Relaxed point defects in Sr2GeN2 (P42/mbc)

Each is one defect in a periodic cell, named by the atoms that it adds and removes. Nearby atoms may have rearranged, and its site needn't be the most stable one. Unless it was free, the lattice is the bulk crystal's, which may come from another functional.

One interstitial Ge atom (Ge17N32Sr32, charge +4), relaxed in r2SCAN:
81
Lattice="0 0 10.7731 11.7679 0 0 0 11.7679 0" pbc="T T T"
N 3.944 0.146 0.002
N 9.84 5.781 0.016
N 1.932 5.983 0.014
Sr 11.522 7.682 0.001
N 7.821 11.624 0.009
Ge 2.881 1.679 0.102
Ge 8.884 10.092 0.096
N 0.958 1.24 0.239
N 10.811 10.526 0.237
Ge -0.001 11.766 1.347
N 10.522 0.96 2.452
N 1.241 10.808 2.457
Ge 10.088 2.884 2.592
Ge 1.676 8.88 2.582
Sr 7.683 0.244 2.684
N 5.785 1.927 2.668
Ge 4.178 2.884 2.714
N 11.62 3.948 2.682
Sr 6.873 4.328 2.693
N 4.333 4.735 2.693
Sr 1.787 5.671 2.709
Sr 9.983 6.093 2.707
N 7.433 7.031 2.688
Sr 4.893 7.439 2.689
N 0.144 7.817 2.681
Ge 7.588 8.882 2.719
N 5.984 9.842 2.67
Sr 4.085 11.524 2.686
Sr 1.233 1.931 2.976
Sr 10.534 9.833 2.978
Sr 6.169 1.792 5.346
Sr 5.597 9.975 5.348
N 3.923 0.139 5.355
Sr 10.24 0.922 5.363
N 7.05 4.28 5.398
Sr 4.328 4.952 5.371
N 9.833 5.713 5.388
N 1.939 6.053 5.381
Sr 7.442 6.815 5.371
N 4.723 7.484 5.4
Sr 1.526 10.843 5.362
N 7.842 11.627 5.358
N 1.169 1.612 5.49
Ge 3.039 1.788 5.514
Sr 0.245 4.146 5.475
Ge 8.892 4.091 5.483
Sr 11.525 7.621 5.477
Ge 2.879 7.676 5.469
Ge 8.727 9.978 5.508
N 10.597 10.153 5.49
Ge 1.785 8.726 7.946
Sr 7.621 0.243 7.98
N 10.159 1.167 7.968
Ge 4.094 2.872 7.976
Ge 9.982 3.037 7.95
Ge 7.674 8.893 7.979
N 1.61 10.595 7.972
Sr 4.146 11.522 7.984
Sr 0.926 1.526 8.096
N 5.716 1.933 8.073
N 11.632 3.923 8.104
Sr 6.817 4.326 8.089
N 4.286 4.715 8.06
Sr 1.801 5.596 8.11
Sr 9.969 6.167 8.111
N 7.482 7.051 8.058
Sr 4.95 7.442 8.083
N 0.137 7.839 8.103
N 6.053 9.834 8.074
Sr 10.84 10.237 8.097
Sr 9.838 1.233 10.481
Sr 1.928 10.533 10.484
Sr 6.092 1.783 10.749
Ge 8.882 4.175 10.75
Ge 2.887 7.591 10.733
Sr 0.247 4.083 10.771
N 7.032 4.33 10.766
Sr 4.33 4.896 10.768
Sr 7.442 6.876 10.764
N 4.737 7.44 10.766
Sr 5.674 9.986 10.754

One interstitial Ge atom (Ge17N32Sr32, charge +2), loosely relaxed in r2SCAN:
81
Lattice="0 0 10.7731 11.7679 0 0 0 11.7679 0" pbc="T T T"
Sr 6.133 1.749 0.003
Ge 2.98 1.76 0.013
Sr 0.245 4.085 0.034
Ge 8.725 2.436 1.608
N 10.085 1.359 2.592
Sr 7.504 0.067 2.731
Sr 0.926 1.541 2.666
N 5.643 1.894 2.718
Ge 4.044 2.861 2.683
Sr 6.747 4.368 2.724
N 4.255 4.71 2.693
Sr 1.809 5.699 2.702
Sr 9.973 6.215 2.659
N 7.426 6.971 2.693
Sr 4.892 7.436 2.688
N 0.137 7.857 2.667
Ge 1.77 8.807 2.662
Ge 7.633 8.819 2.689
N 5.983 9.761 2.686
Sr 10.781 10.139 2.656
N 1.504 10.663 2.668
Sr 4.033 11.455 2.692
N 11.753 4.056 2.824
Ge 10.187 3.223 3.273
N 10.593 10.164 5.349
N 3.903 0.127 5.365
Sr 10.176 0.887 5.416
N 1.111 1.557 5.366
Ge 2.97 1.758 5.366
Sr 6.114 1.753 5.373
N 7.121 4.239 5.359
Ge 8.966 4.176 5.44
Sr 4.295 4.925 5.391
N 9.871 5.792 5.424
N 1.991 6.062 5.402
Sr 7.42 6.842 5.389
N 4.779 7.43 5.392
Ge 2.927 7.69 5.412
Sr 11.56 7.655 5.361
Ge 8.734 9.943 5.366
Sr 5.581 9.95 5.403
Sr 1.53 10.804 5.366
N 7.803 11.591 5.368
Sr 0.403 4.119 5.477
N 10.17 1.163 8.019
Ge 10.029 3.021 8.008
Sr 6.805 4.311 8.04
N 0.17 7.827 8.049
Sr 10.814 10.132 8.024
Sr 7.635 0.232 8.065
Sr 0.972 1.528 8.052
N 5.722 1.924 8.055
Ge 4.089 2.861 8.075
N 11.653 3.937 8.111
N 4.289 4.712 8.054
Sr 1.791 5.645 8.113
Sr 9.993 6.186 8.057
N 7.457 7.016 8.056
Sr 4.936 7.423 8.08
Ge 1.803 8.776 8.056
Ge 7.654 8.872 8.064
N 6.015 9.808 8.074
N 1.552 10.632 8.065
Sr 4.087 11.49 8.067
Sr 10.332 0.8 10.573
Ge 8.836 4.194 10.588
N 6.987 4.367 10.665
N 9.834 5.746 10.737
Sr 11.546 7.646 10.731
Ge 8.756 9.926 10.732
N 10.616 10.103 10.73
Sr 1.584 10.776 10.744
N 7.835 11.557 10.739
N 3.924 0.13 10.767
N 1.122 1.547 10.763
Sr 4.312 4.915 10.755
N 1.945 6.018 10.761
Sr 7.385 6.869 10.751
N 4.736 7.44 10.769
Ge 2.884 7.658 10.758
Sr 5.589 9.958 10.753

One interstitial Ge atom (Ge17N32Sr32, charge +1, atomic moments summing to 0.6 μB), relaxed in r2SCAN:
81
Lattice="0 0 10.7731 11.7679 0 0 0 11.7679 0" pbc="T T T"
Ge 2.987 1.762 0.003
Sr 6.14 1.755 0.014
Sr 0.24 4.08 0.044
Ge 8.738 2.474 1.601
N 10.099 1.348 2.573
Sr 7.519 0.093 2.718
Sr 0.932 1.545 2.668
N 5.624 1.89 2.734
Ge 4.024 2.859 2.694
Sr 6.75 4.355 2.73
N 4.26 4.713 2.697
Sr 1.815 5.692 2.705
Sr 9.97 6.187 2.653
N 7.426 6.977 2.687
Sr 4.898 7.437 2.686
N 0.131 7.854 2.67
Ge 1.767 8.802 2.668
Ge 7.638 8.829 2.682
N 5.985 9.768 2.676
Sr 10.78 10.148 2.658
N 1.507 10.657 2.671
Sr 4.041 11.467 2.694
N 11.763 4.059 2.814
Ge 10.202 3.205 3.289
N 10.594 10.175 5.348
N 3.902 0.123 5.374
Sr 10.176 0.91 5.431
N 1.108 1.555 5.374
Ge 2.971 1.763 5.368
Sr 6.11 1.755 5.367
N 7.109 4.252 5.356
Sr 4.295 4.924 5.39
N 9.868 5.792 5.418
N 1.984 6.062 5.406
Sr 7.435 6.838 5.38
N 4.774 7.435 5.387
Ge 2.921 7.69 5.409
Sr 11.549 7.654 5.362
Ge 8.736 9.95 5.366
Sr 5.586 9.955 5.394
Sr 1.526 10.811 5.368
N 7.805 11.599 5.364
Sr 0.386 4.117 5.481
Ge 8.964 4.16 5.486
N 10.168 1.165 8.024
Ge 10.015 3.035 8.037
Sr 6.81 4.296 8.04
Sr 10.815 10.142 8.028
Sr 7.629 0.232 8.071
Sr 0.965 1.543 8.06
N 5.722 1.921 8.056
Ge 4.08 2.855 8.07
N 11.658 3.946 8.11
N 4.291 4.711 8.055
Sr 1.793 5.638 8.115
Sr 9.986 6.182 8.06
N 7.451 7.012 8.051
Sr 4.932 7.42 8.076
N 0.168 7.828 8.05
Ge 1.802 8.775 8.057
Ge 7.657 8.869 8.059
N 6.012 9.802 8.061
N 1.555 10.631 8.067
Sr 4.088 11.493 8.069
Ge 8.854 4.182 10.545
Sr 10.308 0.804 10.582
N 6.994 4.356 10.662
N 9.843 5.753 10.729
Sr 7.398 6.855 10.749
Sr 11.54 7.647 10.737
Ge 8.752 9.91 10.725
Sr 5.597 9.962 10.745
N 10.616 10.105 10.729
Sr 1.583 10.782 10.747
N 7.825 11.537 10.709
N 3.923 0.121 10.771
N 1.124 1.543 10.766
Sr 4.316 4.905 10.756
N 1.946 6.016 10.762
N 4.739 7.436 10.766
Ge 2.885 7.655 10.755

N in place of one Sr atom (Ge16N33Sr31, charge +1), loosely relaxed in r2SCAN:
80
Lattice="0 0 10.7731 11.7679 0 0 0 11.7679 0" pbc="T T T"
Sr 10.051 0.994 0.004
Ge 3.276 1.827 0.016
Sr 6.309 1.829 0.004
N 0.352 2.842 0.046
N 7.086 4.303 0.003
N 9.755 5.866 0.003
Sr 11.568 7.595 0
Sr 5.652 9.992 0
Ge 8.806 9.979 0.01
N 10.652 10.26 0.008
Sr 1.505 10.844 0.005
Sr 1.678 5.53 2.436
Sr 7.66 0.226 2.719
N 10.189 1.133 2.673
N 5.754 1.933 2.67
Ge 4.129 2.868 2.687
Ge 9.986 2.991 2.672
Sr 6.829 4.364 2.686
N 4.272 4.715 2.653
Sr 9.991 6.146 2.669
N 7.447 7.025 2.707
Sr 4.917 7.449 2.694
N 0.164 7.843 2.665
Ge 1.791 8.793 2.695
Ge 7.659 8.876 2.709
N 6.027 9.826 2.709
Sr 10.816 10.212 2.69
N 1.559 10.669 2.672
Sr 4.086 11.482 2.699
Sr 0.934 1.619 2.81
N 11.575 3.905 2.897
N 3.95 0.128 5.383
Sr 10.186 0.969 5.395
N 1.161 1.563 5.387
Ge 3.019 1.754 5.39
Sr 6.157 1.799 5.387
Ge 8.838 4.122 5.384
Sr 0.255 4.178 5.39
N 6.98 4.318 5.385
Sr 4.222 4.94 5.381
N 9.772 5.752 5.387
N 1.919 6.062 5.381
Sr 7.421 6.835 5.375
N 4.719 7.457 5.374
Ge 2.862 7.673 5.374
Sr 11.505 7.65 5.388
Sr 5.621 9.968 5.384
Ge 8.771 9.988 5.389
N 10.624 10.209 5.391
Sr 1.532 10.802 5.395
N 7.829 11.628 5.38
N 11.575 3.912 7.881
Sr 7.66 0.226 8.046
Sr 0.934 1.625 7.964
N 7.442 7.021 8.05
Sr 4.911 7.452 8.047
Ge 7.661 8.872 8.045
N 10.187 1.14 8.108
N 5.758 1.929 8.093
Ge 4.133 2.866 8.076
Ge 9.99 2.999 8.121
Sr 6.833 4.356 8.083
N 4.276 4.715 8.104
Sr 9.989 6.147 8.088
N 0.163 7.845 8.101
Ge 1.792 8.795 8.091
N 6.031 9.823 8.056
Sr 10.817 10.211 8.09
N 1.558 10.672 8.115
Sr 4.089 11.482 8.071
Sr 1.689 5.535 8.313
N 3.98 0.156 10.762
N 0.876 1.781 10.762
Ge 8.966 4.214 10.762
Sr 4.323 5.001 10.767
N 2.067 6.219 10.762
Sr 7.421 6.877 10.759
N 4.851 7.513 10.759
Ge 3.001 7.805 10.754
N 7.824 11.602 10.771

N in place of one Sr atom (Ge16N33Sr31, charge +3), loosely relaxed in r2SCAN:
80
Lattice="0 0 10.7731 11.7679 0 0 0 11.7679 0" pbc="T T T"
N 0.82 0.706 0.049
Sr 9.958 0.85 0.008
Sr 0.249 4.201 0.003
Ge 8.538 9.948 0.038
N 7.666 11.612 0.018
N 0.861 11.344 0.218
N 11.699 3.895 2.641
N 0.191 7.86 2.65
Ge 1.775 8.847 2.592
Ge 7.625 8.896 2.633
Sr 10.821 10.237 2.639
Sr 7.622 0.237 2.729
N 10.212 1.138 2.657
N 5.759 1.972 2.701
Ge 4.146 2.907 2.717
Ge 10.045 2.996 2.661
Sr 6.884 4.344 2.691
N 4.333 4.751 2.697
Sr 1.813 5.634 2.688
Sr 10.024 6.172 2.671
N 7.475 7.04 2.665
Sr 4.947 7.425 2.691
N 5.982 9.813 2.707
Sr 4.069 11.509 2.65
Sr 0.99 1.506 2.784
N 1.588 10.653 2.828
N 3.956 0.158 5.38
Sr 10.194 0.951 5.401
N 1.161 1.577 5.395
Ge 3.022 1.766 5.4
Sr 6.173 1.793 5.375
Sr 0.289 4.102 5.391
Ge 8.936 4.126 5.359
N 7.087 4.321 5.366
Sr 4.373 4.928 5.377
N 9.887 5.752 5.38
N 1.98 6.022 5.374
Sr 7.492 6.856 5.36
N 4.763 7.445 5.384
Ge 2.922 7.635 5.378
Sr 11.547 7.709 5.38
Sr 5.611 9.984 5.373
Ge 8.777 9.996 5.393
N 10.62 10.2 5.384
Sr 1.571 10.784 5.386
N 7.832 11.624 5.389
N 1.586 10.646 7.942
Sr 0.995 1.496 8.012
N 5.781 1.96 8.033
Ge 4.165 2.886 8.012
Sr 7.628 0.221 8.05
N 10.217 1.138 8.139
Ge 10.049 2.996 8.141
N 11.703 3.895 8.145
Sr 6.89 4.341 8.053
N 4.331 4.732 8.073
Sr 1.816 5.633 8.075
Sr 10.025 6.169 8.081
N 7.478 7.029 8.06
Sr 4.954 7.423 8.062
N 0.196 7.849 8.093
Ge 7.64 8.88 8.063
N 6.001 9.807 8.071
Sr 4.068 11.487 8.096
Ge 1.771 8.848 8.179
Sr 10.818 10.234 8.153
Ge 3.145 1.8 10.704
N 10.35 10.061 10.744
N 4.125 0.338 10.754
Sr 6.273 1.85 10.759
Ge 8.933 4.129 10.757
N 7.085 4.337 10.757
Sr 4.389 4.928 10.766
N 9.891 5.754 10.768
N 1.982 6.038 10.763
Sr 7.487 6.85 10.752
N 4.766 7.427 10.763
Ge 2.933 7.641 10.77
Sr 11.569 7.794 10.765
Sr 5.506 9.965 10.769

N in place of one Sr atom (Ge16N33Sr31, charge -1, atomic moments summing to 1.3 μB), loosely relaxed in r2SCAN:
80
Lattice="0 0 10.7731 11.7679 0 0 0 11.7679 0" pbc="T T T"
N 4.012 0.062 0.001
Sr 10.141 1.06 0
N 1.285 1.518 0.005
Ge 3.293 1.734 0.008
Ge 8.913 4.184 0.002
N 9.713 5.867 0
N 4.823 7.527 -0.001
Sr 5.709 9.992 0.001
N 7.865 11.647 -0.001
Sr 1.666 5.522 2.441
Sr 7.674 0.26 2.707
N 10.185 1.146 2.687
Sr 0.909 1.679 2.711
N 5.755 1.955 2.677
Ge 4.11 2.87 2.679
Ge 9.919 3.015 2.74
Sr 6.817 4.37 2.694
N 4.259 4.724 2.666
Sr 9.962 6.121 2.672
N 7.421 7.044 2.716
Sr 4.889 7.472 2.7
N 0.134 7.826 2.667
Ge 1.784 8.753 2.708
Ge 7.66 8.895 2.722
N 6.022 9.842 2.711
Sr 10.828 10.223 2.677
N 1.571 10.628 2.688
Sr 4.081 11.502 2.701
N 11.518 3.938 2.936
N 3.946 0.137 5.387
Sr 10.214 0.986 5.387
N 1.156 1.583 5.389
Ge 3.009 1.77 5.394
Sr 6.15 1.822 5.38
Ge 8.832 4.114 5.387
Sr 0.243 4.17 5.386
N 6.96 4.341 5.385
Sr 4.229 4.953 5.38
N 9.746 5.773 5.386
N 1.911 6.056 5.381
Sr 7.412 6.851 5.386
N 4.698 7.481 5.385
Sr 11.496 7.649 5.385
Ge 2.831 7.687 5.381
Sr 5.626 9.989 5.387
Ge 8.77 10.003 5.379
N 10.628 10.208 5.383
Sr 1.539 10.827 5.383
N 7.832 11.648 5.383
N 11.518 3.939 7.838
Ge 9.922 3.014 8.034
Sr 7.678 0.259 8.054
N 10.188 1.145 8.08
Sr 0.911 1.684 8.068
N 5.755 1.952 8.09
Ge 4.11 2.868 8.077
Sr 6.818 4.367 8.082
N 4.26 4.723 8.095
Sr 9.96 6.121 8.097
N 7.419 7.044 8.055
Sr 4.887 7.473 8.064
N 0.133 7.824 8.096
Ge 1.783 8.752 8.059
Ge 7.66 8.895 8.058
N 6.021 9.843 8.058
Sr 10.823 10.22 8.091
N 1.566 10.627 8.08
Sr 4.078 11.501 8.078
Sr 1.669 5.523 8.334
Sr 6.319 1.864 10.767
N 0.563 2.577 10.768
N 7.005 4.373 10.77
Sr 4.328 4.992 10.766
N 2.054 6.205 10.772
Sr 7.416 6.894 10.772
Sr 11.555 7.582 10.771
Ge 2.97 7.811 10.766
Ge 8.833 10.018 10.767
N 10.686 10.263 10.77
Sr 1.579 10.748 10.769

N in place of one Sr atom (Ge16N33Sr31, charge -3), loosely relaxed in r2SCAN:
80
Lattice="0 0 10.7731 11.7679 0 0 0 11.7679 0" pbc="T T T"
Ge 3.238 1.683 0.015
Ge 8.902 4.176 0.002
N 6.997 4.37 0.003
N 9.71 5.866 0.005
Sr 7.401 6.881 0.005
Ge 8.833 10.023 -0.001
N 0.526 2.66 0.15
Sr 1.653 5.469 2.371
Sr 7.681 0.262 2.691
N 10.197 1.14 2.706
Sr 0.953 1.698 2.707
N 5.765 1.951 2.687
Ge 4.077 2.859 2.704
Ge 9.919 3.004 2.738
Sr 6.79 4.342 2.685
N 4.261 4.742 2.659
Sr 9.953 6.11 2.675
N 7.422 7.041 2.726
Sr 4.884 7.46 2.69
N 0.123 7.816 2.662
Ge 1.783 8.737 2.695
Ge 7.662 8.9 2.711
N 6.02 9.845 2.715
Sr 10.834 10.238 2.671
N 1.575 10.615 2.68
Sr 4.094 11.543 2.672
N 11.504 3.939 2.972
N 3.962 0.117 5.38
Sr 10.235 0.983 5.383
N 1.157 1.592 5.401
Ge 3.04 1.8 5.379
Sr 6.135 1.808 5.377
Ge 8.828 4.115 5.392
Sr 0.25 4.166 5.401
N 6.958 4.349 5.392
Sr 4.217 4.937 5.382
N 9.746 5.78 5.4
N 1.908 6.05 5.418
Sr 7.405 6.854 5.389
N 4.694 7.477 5.373
Sr 11.5 7.649 5.384
Ge 2.828 7.684 5.391
Sr 5.631 9.998 5.381
Ge 8.767 10 5.382
N 10.632 10.203 5.377
Sr 1.579 10.844 5.377
N 7.838 11.652 5.378
N 11.534 3.935 7.871
Ge 9.928 3.013 8.036
Ge 7.665 8.901 8.05
N 6.022 9.844 8.047
Sr 7.682 0.262 8.058
N 10.192 1.147 8.065
Sr 0.944 1.671 8.054
N 5.766 1.951 8.075
Ge 4.08 2.857 8.061
Sr 6.797 4.343 8.084
N 4.269 4.736 8.098
Sr 9.955 6.117 8.105
N 7.424 7.042 8.064
Sr 4.891 7.463 8.06
N 0.121 7.831 8.093
Ge 1.781 8.753 8.07
Sr 10.825 10.232 8.095
N 1.568 10.629 8.076
Sr 4.096 11.544 8.084
Sr 1.677 5.527 8.332
N 1.127 1.555 10.735
N 4.11 0.021 10.758
Sr 10.211 1.083 10.767
Sr 6.269 1.831 10.762
Sr 4.313 4.953 10.768
N 2.045 6.219 10.753
N 4.813 7.521 10.758
Sr 11.548 7.602 10.769
Ge 2.963 7.822 10.756
Sr 5.739 9.976 10.768
N 10.689 10.24 10.767
Sr 1.622 10.818 10.769
N 7.876 11.653 10.765

N in place of one Sr atom (Ge16N33Sr31, charge +2, atomic moments summing to 0.6 μB), loosely relaxed in r2SCAN:
80
Lattice="0 0 10.7731 11.7679 0 0 0 11.7679 0" pbc="T T T"
Sr 10.019 0.801 0.003
N 0.967 1.288 0.02
Sr 0.263 4.134 0.006
Sr 4.38 4.915 0.007
Ge 2.928 7.618 0.009
N 7.697 11.582 0.002
N 0.829 0.125 0.213
N 0.192 7.841 2.648
Ge 1.771 8.836 2.58
Ge 7.633 8.883 2.641
Sr 10.847 10.248 2.591
Sr 4.056 11.498 2.612
Sr 7.619 0.218 2.718
N 10.199 1.125 2.668
N 5.752 1.957 2.701
Ge 4.137 2.899 2.725
Ge 10.038 2.982 2.657
N 11.689 3.894 2.665
Sr 6.874 4.327 2.69
N 4.334 4.748 2.699
Sr 1.811 5.615 2.687
Sr 10.019 6.158 2.673
N 7.471 7.023 2.677
Sr 4.952 7.422 2.694
N 5.983 9.802 2.702
Sr 0.972 1.506 2.809
N 1.603 10.634 2.844
N 3.957 0.154 5.383
Sr 10.195 0.918 5.391
N 1.156 1.567 5.401
Ge 3.02 1.763 5.397
Sr 6.166 1.774 5.379
Sr 0.277 4.094 5.398
Ge 8.922 4.113 5.367
N 7.072 4.309 5.366
Sr 4.364 4.917 5.392
N 9.88 5.74 5.382
N 1.973 6.004 5.375
Sr 7.496 6.846 5.381
N 4.765 7.435 5.387
Ge 2.922 7.616 5.39
Sr 11.535 7.702 5.376
Sr 5.611 9.988 5.38
Ge 8.768 9.975 5.378
N 10.615 10.179 5.369
Sr 1.565 10.78 5.382
N 7.827 11.614 5.379
N 1.581 10.625 7.925
Sr 7.618 0.207 8.047
Sr 0.968 1.475 7.995
N 5.775 1.954 8.043
Ge 4.155 2.883 8.038
N 10.199 1.118 8.114
Ge 10.041 2.976 8.132
N 11.692 3.887 8.133
Sr 6.883 4.328 8.053
N 4.333 4.734 8.077
Sr 1.813 5.615 8.079
Sr 10.015 6.151 8.082
N 7.468 7.016 8.078
Sr 4.947 7.418 8.069
N 0.187 7.825 8.088
Ge 7.635 8.875 8.101
N 5.987 9.792 8.066
Sr 4.061 11.474 8.123
Ge 1.762 8.827 8.168
Sr 10.827 10.222 8.162
N 4.121 0.311 10.747
Ge 3.236 1.854 10.692
N 10.36 10.014 10.748
Sr 6.293 1.814 10.766
Ge 8.925 4.109 10.758
N 7.076 4.32 10.755
N 9.895 5.726 10.769
N 1.979 6.014 10.763
Sr 7.494 6.831 10.769
N 4.762 7.435 10.77
Sr 11.557 7.762 10.762
Ge 8.551 9.903 10.769
Sr 5.516 9.971 10.765

N in place of one Sr atom (Ge16N33Sr31, charge -2, atomic moments summing to 0.7 μB), loosely relaxed in r2SCAN:
80
Lattice="0 0 10.7731 11.7679 0 0 0 11.7679 0" pbc="T T T"
Ge 8.911 4.183 0.005
N 7.005 4.37 0.001
N 9.711 5.869 0.006
Ge 8.825 10.021 -0.001
N 7.869 11.66 0.004
N 0.586 2.583 0.104
Sr 1.66 5.507 2.433
Sr 7.672 0.263 2.715
N 10.19 1.143 2.691
Sr 0.925 1.698 2.708
N 5.758 1.951 2.674
Ge 4.083 2.865 2.693
Ge 9.924 3.012 2.746
Sr 6.8 4.352 2.694
N 4.265 4.738 2.662
Sr 9.961 6.124 2.677
N 7.422 7.046 2.72
Sr 4.89 7.46 2.702
N 0.133 7.825 2.667
Ge 1.783 8.756 2.709
Ge 7.659 8.901 2.717
N 6.019 9.847 2.704
Sr 10.829 10.225 2.678
N 1.57 10.63 2.684
Sr 4.089 11.531 2.69
N 11.51 3.948 2.959
N 3.954 0.127 5.381
Sr 10.227 0.99 5.383
N 1.153 1.582 5.399
Ge 3.025 1.793 5.385
Sr 6.136 1.813 5.375
Ge 8.826 4.113 5.389
Sr 0.247 4.163 5.397
N 6.956 4.342 5.389
Sr 4.221 4.948 5.379
N 9.741 5.774 5.396
N 1.906 6.055 5.393
Sr 7.409 6.848 5.384
N 4.701 7.483 5.383
Sr 11.488 7.649 5.386
Ge 2.835 7.682 5.385
Sr 5.624 9.998 5.376
Ge 8.765 10.005 5.382
N 10.627 10.211 5.38
Sr 1.563 10.837 5.38
N 7.834 11.655 5.386
N 11.523 3.941 7.856
Ge 9.929 3.01 8.041
Ge 7.66 8.899 8.047
Sr 7.671 0.259 8.056
N 10.191 1.141 8.082
Sr 0.927 1.689 8.059
N 5.763 1.949 8.085
Ge 4.089 2.858 8.05
Sr 6.801 4.353 8.083
N 4.262 4.729 8.093
Sr 9.961 6.123 8.101
N 7.423 7.044 8.055
Sr 4.896 7.46 8.064
N 0.128 7.828 8.096
Ge 1.78 8.756 8.055
N 6.018 9.844 8.05
Sr 10.828 10.227 8.091
N 1.57 10.63 8.074
Sr 4.092 11.523 8.071
Sr 1.666 5.524 8.321
N 1.272 1.511 10.75
Ge 3.298 1.732 10.742
N 4.021 0.043 10.764
Sr 10.161 1.066 10.772
Sr 6.306 1.859 10.767
Sr 4.319 4.968 10.766
N 2.043 6.194 10.766
Sr 7.412 6.887 10.769
N 4.821 7.518 10.769
Sr 11.547 7.581 10.772
Ge 2.968 7.795 10.763
Sr 5.708 9.995 10.765
N 10.682 10.264 10.771
Sr 1.588 10.75 10.766

N in place of one Ge atom (Ge15N33Sr32, charge +1), loosely relaxed in r2SCAN:
80
Lattice="0 0 10.7731 11.7679 0 0 0 11.7679 0" pbc="T T T"
Ge 3.02 1.775 0.005
Sr 0.337 4.103 0
Ge 8.951 4.087 0.004
N 7.087 4.351 0
Sr 4.42 4.879 0
N 9.92 5.737 0
N 2.084 6.094 0.001
Sr 7.686 6.829 0.002
Sr 5.597 9.986 0
Sr 1.623 10.766 -0.001
N 7.411 7.019 2.644
Sr 7.674 0.265 2.688
N 10.198 1.152 2.686
Sr 0.959 1.575 2.688
N 5.746 1.954 2.683
Ge 4.108 2.895 2.69
Ge 10.002 3.01 2.67
N 11.648 3.955 2.671
Sr 6.859 4.328 2.694
N 4.323 4.761 2.664
Sr 1.808 5.623 2.747
Sr 10.01 6.148 2.7
Sr 4.866 7.467 2.678
N 0.172 7.816 2.716
Ge 7.637 8.88 2.666
N 5.993 9.814 2.653
Sr 10.813 10.176 2.683
N 1.568 10.622 2.716
Sr 4.098 11.519 2.709
Ge 1.805 8.769 2.809
N 3.949 0.167 5.388
Sr 10.177 0.967 5.388
N 1.15 1.601 5.385
Ge 3.011 1.809 5.389
Sr 6.156 1.805 5.385
Sr 0.252 4.091 5.386
Ge 8.876 4.114 5.39
N 7.019 4.334 5.385
Sr 4.334 4.939 5.386
N 9.812 5.753 5.386
N 1.943 6.019 5.383
Sr 7.447 6.856 5.388
N 4.711 7.48 5.385
Ge 2.846 7.686 5.383
Sr 11.473 7.682 5.385
Sr 5.61 9.985 5.387
Ge 8.752 9.985 5.38
N 10.61 10.207 5.383
Sr 1.554 10.863 5.388
N 7.805 11.62 5.386
Sr 1.804 5.626 8.02
Ge 1.803 8.769 7.956
Sr 7.672 0.266 8.08
N 10.197 1.154 8.085
Sr 0.956 1.569 8.08
N 5.746 1.956 8.09
Ge 4.108 2.895 8.076
Ge 10.003 3.012 8.107
N 11.651 3.952 8.105
Sr 6.855 4.331 8.078
N 4.318 4.762 8.11
Sr 10.015 6.145 8.071
N 7.414 7.018 8.136
Sr 4.87 7.464 8.089
N 0.172 7.819 8.052
Ge 7.637 8.879 8.118
N 5.994 9.812 8.124
Sr 10.817 10.184 8.082
N 1.573 10.62 8.07
Sr 4.101 11.521 8.064
N 3.959 0.13 10.772
Sr 10.23 0.924 10.772
N 1.164 1.529 10.772
Sr 6.171 1.783 10.772
N 2.693 7.289 10.755
N 4.01 7.47 10.769
Sr 11.684 7.685 10.771
Ge 8.751 9.975 10.768
N 10.619 10.15 10.77
N 7.822 11.619 10.772

N in place of one Ge atom (Ge15N33Sr32, charge +2, atomic moments summing to 0.6 μB), loosely relaxed in r2SCAN:
80
Lattice="0 0 10.7731 11.7679 0 0 0 11.7679 0" pbc="T T T"
N 3.956 0.14 0.003
Sr 10.236 0.927 0.008
N 1.158 1.535 0.005
Ge 3.014 1.779 0.014
Sr 6.17 1.783 0.001
Sr 0.334 4.094 0.001
Sr 4.432 4.87 0.003
N 2.094 6.105 0
N 4.035 7.459 0.013
Ge 8.755 9.982 0.004
N 10.617 10.147 0.002
Sr 1.619 10.785 0.005
N 7.42 7.024 2.636
Sr 7.669 0.269 2.691
N 10.196 1.158 2.689
Sr 0.96 1.567 2.697
N 5.747 1.959 2.684
Ge 4.108 2.895 2.687
Ge 10.009 3.012 2.678
N 11.652 3.951 2.67
Sr 6.853 4.334 2.69
N 4.32 4.76 2.666
Sr 10.011 6.138 2.695
Sr 4.878 7.443 2.685
N 0.175 7.814 2.701
Ge 7.631 8.88 2.654
N 5.991 9.806 2.651
Sr 10.812 10.201 2.692
N 1.575 10.616 2.715
Sr 4.106 11.533 2.708
Sr 1.81 5.611 2.751
Ge 1.786 8.773 2.832
N 3.94 0.168 5.392
Sr 10.196 0.96 5.395
N 1.147 1.6 5.391
Ge 3.007 1.812 5.397
Sr 6.148 1.798 5.388
Sr 0.246 4.086 5.387
Ge 8.874 4.116 5.379
N 7.022 4.331 5.381
Sr 4.352 4.934 5.383
N 9.81 5.752 5.385
N 1.94 6.011 5.38
Sr 7.442 6.853 5.379
N 4.708 7.486 5.385
Ge 2.849 7.662 5.382
Sr 11.471 7.674 5.386
Sr 5.615 10 5.385
Ge 8.753 9.991 5.394
N 10.608 10.196 5.388
Sr 1.55 10.871 5.395
N 7.814 11.623 5.385
Sr 1.803 5.612 8.008
Ge 1.778 8.766 7.952
Sr 7.668 0.272 8.08
N 10.194 1.155 8.09
Sr 0.96 1.566 8.087
N 5.744 1.966 8.093
Ge 4.106 2.903 8.075
Ge 10.006 3.009 8.111
N 11.65 3.947 8.11
Sr 6.851 4.338 8.073
N 4.316 4.769 8.116
Sr 10.008 6.134 8.069
N 7.416 7.029 8.124
Sr 4.877 7.448 8.07
N 0.163 7.813 8.055
Ge 7.627 8.885 8.103
N 5.986 9.809 8.124
Sr 10.807 10.199 8.089
N 1.575 10.61 8.078
Sr 4.106 11.536 8.067
N 2.738 7.265 10.697
Ge 8.946 4.095 10.768
N 7.085 4.349 10.767
N 9.917 5.739 10.772
Sr 7.676 6.829 10.767
Sr 11.666 7.687 10.766
Sr 5.602 10.009 10.771
N 7.826 11.618 10.771
